Relaxed crystal structures

Co2AlSn (Fm-3m), relaxed in r2SCAN:
{"group": "Fm-3m", "cell": {"a": 5.959}, "sites": [["Co", "8c", 0.25, 0.25, 0.25], ["Al", "4a", 0, 0, 0], ["Sn", "4b", 0.5, 0.5, 0.5]]}

Co2GaSn (Fm-3m), relaxed in r2SCAN:
{"group": "Fm-3m", "cell": {"a": 5.984}, "sites": [["Co", "8c", 0.25, 0.25, 0.25], ["Ga", "4a", 0, 0, 0], ["Sn", "4b", 0.5, 0.5, 0.5]]}

Co2InSn (Fm-3m), relaxed in r2SCAN:
{"group": "Fm-3m", "cell": {"a": 6.213}, "sites": [["Co", "8c", 0.25, 0.25, 0.25], ["In", "4a", 0, 0, 0], ["Sn", "4b", 0.5, 0.5, 0.5]]}

Co2InGe (Fm-3m), relaxed in r2SCAN:
{"group": "Fm-3m", "cell": {"a": 6.006}, "sites": [["Co", "8c", 0.25, 0.25, 0.25], ["In", "4a", 0, 0, 0], ["Ge", "4b", 0.5, 0.5, 0.5]]}
